Relaxed surfaces of NbHf2LaN4 (R-3m)

Miller indices refer to the conventional cell with roughly a = 3.3 Å, c = 32.7 Å. A slab's termination, or an adsorbate's site, needn't be the most stable one. Unless it was free, the lattice is the bulk crystal's, which may come from another functional.

A (01-18) slab (10 Hf, 5 La, 20 N and 5 Nb atoms), relaxed in r2SCAN with the first 8 atoms held:
40
Lattice="3.2364 0 0 0 13.4431 0 0 0 25.4966" pbc="T T F"
N 0 13.407 12.479
Hf 1.618 11.949 12.628
La 1.618 2.047 12.748
Nb 1.618 8.768 12.748
N 0 10.36 12.689
N 0 7.176 12.807
Hf 1.618 5.587 12.868
N 0 4.129 13.017
N 0 2.999 7.818
La 1.618 5.211 7.986
N 0 10.285 8.042
Hf 1.618 1.634 8.052
N 0 13.363 8.106
N 0 7.288 8.286
Hf 1.618 8.766 8.367
Nb 1.618 11.758 8.36
N 1.618 1.556 10.125
Hf 0 0.085 10.338
La 0 3.642 10.379
Nb 0 10.402 10.365
N 1.618 11.974 10.441
Hf 0 7.085 10.5
N 1.618 8.733 10.473
N 1.618 5.678 10.618
N 1.618 11.858 14.879
N 1.618 8.803 15.024
Hf 0 10.452 14.996
La 0 0.451 15.117
N 1.618 5.563 15.056
Nb 0 7.135 15.132
Hf 0 4.009 15.158
N 1.618 2.537 15.372
Nb 1.618 5.778 17.137
Hf 1.618 8.771 17.13
N 0 10.248 17.211
Hf 1.618 2.46 17.445
N 0 4.174 17.391
N 0 7.251 17.455
La 1.618 12.325 17.511
N 0 1.095 17.678

A (01-15) slab (16 Hf, 8 La, 32 N and 8 Nb atoms), relaxed in r2SCAN with the first 22 atoms held:
64
Lattice="6.4727 0 0 1.6182 12.111 0 0 0 25.9836" pbc="T T F"
N 3.236 9.338 11.335
N 6.473 9.338 11.335
Nb 1.618 7.787 11.699
Nb 4.855 7.787 11.699
N 3.236 6.236 12.063
N 6.473 6.236 12.063
Hf 1.618 4.688 12.429
Hf 4.855 4.688 12.429
N 3.236 3.286 12.855
N 6.473 3.286 12.855
La 1.618 1.191 12.992
La 4.855 1.191 12.992
N 1.618 11.206 13.128
N 4.855 11.206 13.128
Hf 3.236 9.804 13.555
Hf 6.473 9.804 13.555
N 1.618 8.257 13.921
N 4.855 8.257 13.921
Nb 3.236 6.706 14.285
Nb 6.473 6.706 14.285
N 1.618 5.155 14.649
N 4.855 5.155 14.649
La 4.855 2.066 6.648
N 3.343 0.852 7.765
N 6.366 0.852 7.764
Hf 3.237 11.819 8.386
Hf 6.473 11.615 8.513
N 1.66 10.198 8.844
N 4.813 10.197 8.843
N 1.631 7.217 9.395
N 4.844 7.222 9.401
Nb 3.232 8.731 9.39
Nb 6.478 8.68 9.41
Hf 3.242 5.828 9.957
Hf 6.469 5.835 9.958
La 3.249 2.354 10.085
La 6.46 2.357 10.085
N 1.62 4.364 10.267
N 4.854 4.393 10.318
N 1.618 0.201 10.407
N 4.855 0.174 10.477
Hf 1.634 10.9 11.018
Hf 4.839 10.899 11.017
Hf 3.252 3.593 14.967
Hf 6.457 3.592 14.965
N 1.618 2.208 15.507
N 4.854 2.181 15.577
N 3.237 10.1 15.665
N 6.471 10.128 15.716
La 0.013 0.024 15.899
La 3.224 0.027 15.898
Hf 1.622 8.657 16.026
Hf 4.849 8.664 16.027
Nb 1.612 5.812 16.573
Nb 4.859 5.761 16.594
N 3.247 7.27 16.583
N 6.46 7.276 16.588
N 3.278 4.295 17.141
N 6.431 4.294 17.14
Hf 1.618 2.878 17.47
Hf 4.854 2.674 17.598
N 3.13 1.529 18.219
N 6.579 1.529 18.22
La 1.618 0.316 19.335

A (0001) slab (4 Hf, 2 La, 8 N and 2 Nb atoms), relaxed in r2SCAN with the first 6 atoms held:
16
Lattice="3.2364 0 0 0 5.6056 0 0 0 26.8138" pbc="T T F"
N 0 0 12.117
N 1.618 2.803 12.117
Nb 1.618 0.934 13.407
Nb 0 3.737 13.407
N 0 1.869 14.697
N 1.618 4.671 14.697
La 0 5.374 8.109
N 1.618 0.863 9.64
N 0 3.789 9.757
Hf 0 1.888 10.739
Hf 1.618 4.639 10.95
Hf 1.618 2.835 15.864
Hf 0 5.586 16.074
N 0 3.685 17.056
N 1.618 1.005 17.174
La 0 2.1 18.705

A (0 1 -1 11) slab (20 Hf, 10 La, 40 N and 10 Nb atoms), relaxed in r2SCAN with the first 30 atoms held:
80
Lattice="6.4727 0 0 1.6182 15.1812 0 0 0 25.9547" pbc="T T F"
N 1.618 3.482 11.1
N 4.855 3.482 11.1
Hf 3.236 5.062 11.284
Hf 6.473 5.062 11.284
N 1.618 6.525 11.361
N 4.855 6.525 11.361
La 3.236 8.542 11.946
La 6.473 8.542 11.946
N 1.618 10.558 12.531
N 4.855 10.558 12.531
Hf 3.236 12.022 12.608
Hf 6.473 12.022 12.608
N 1.618 13.601 12.791
N 4.855 13.601 12.791
Nb 1.618 0.003 12.977
Nb 4.855 0.003 12.977
N 3.236 1.585 13.163
N 6.473 1.585 13.163
Hf 1.618 3.164 13.347
Hf 4.855 3.164 13.347
N 3.236 4.628 13.423
N 6.473 4.628 13.423
La 1.618 6.644 14.009
La 4.855 6.644 14.009
N 3.236 8.661 14.594
N 6.473 8.661 14.594
Hf 1.618 10.124 14.671
Hf 4.855 10.124 14.671
N 3.236 11.704 14.854
N 6.473 11.704 14.854
La 6.425 12.934 7.668
N 8.002 14.416 8.399
N 4.905 14.464 8.417
N 6.495 2.171 8.489
Hf 1.584 0.614 8.635
Hf 4.837 0.808 8.73
N 3.181 2.27 8.661
Nb 1.493 3.612 9.041
N 6.485 5.266 9.042
Nb 4.961 3.654 9.057
N 3.239 5.25 9.113
Hf 1.623 6.921 9.309
Hf 4.85 6.921 9.308
N 3.237 8.301 9.292
N 6.474 8.307 9.312
La 1.615 10.348 9.726
La 4.849 10.353 9.732
N 6.465 12.465 10.308
N 3.23 12.438 10.488
Hf 1.638 13.837 10.492
Hf 4.822 13.869 10.557
N 1.562 0.284 10.715
N 4.889 0.335 10.78
Nb 6.516 1.98 10.815
Nb 3.161 1.856 10.987
Nb 4.93 13.33 14.968
Nb 1.575 13.206 15.139
N 3.202 14.851 15.175
N 6.529 14.903 15.24
Hf 3.269 1.317 15.398
Hf 6.453 1.349 15.463
N 4.861 2.748 15.467
N 1.626 2.722 15.647
La 3.242 4.834 16.222
La 6.476 4.838 16.229
N 1.617 6.879 16.643
Hf 3.241 8.265 16.647
Hf 6.467 8.265 16.645
N 4.854 6.885 16.662
N 4.852 9.937 16.842
N 1.606 9.92 16.913
Nb 3.13 11.533 16.898
Nb 6.598 11.574 16.914
Hf 3.254 14.378 17.225
N 4.91 12.916 17.293
Hf 6.507 14.572 17.319
N 3.186 0.722 17.537
N 1.595 13.015 17.466
N 0.089 0.771 17.555
La 1.666 2.252 18.287
